Relaxed structures from a DFT study of the gas-phase addition MoOCl4 + HI → Mo(OH)Cl4I

They can include metastable forms and fragments. Learned potentials proposed many of the starting structures.

A free molecule (4 Cl, 1 H, 1 I, 1 Mo and 1 O atoms, singlet), relaxed in ωB97X-D3(BJ):
8
pbc="F F F"
Mo 0.277 -0.144 0.115
Cl -0.759 -1.346 1.74
Cl 1.49 0.816 1.759
Cl 1.676 0.876 -1.355
Cl 1.398 -2.065 -0.383
I -1.229 2.064 0.513
O -1.048 -0.39 -1.104
H -1.806 0.189 -1.285
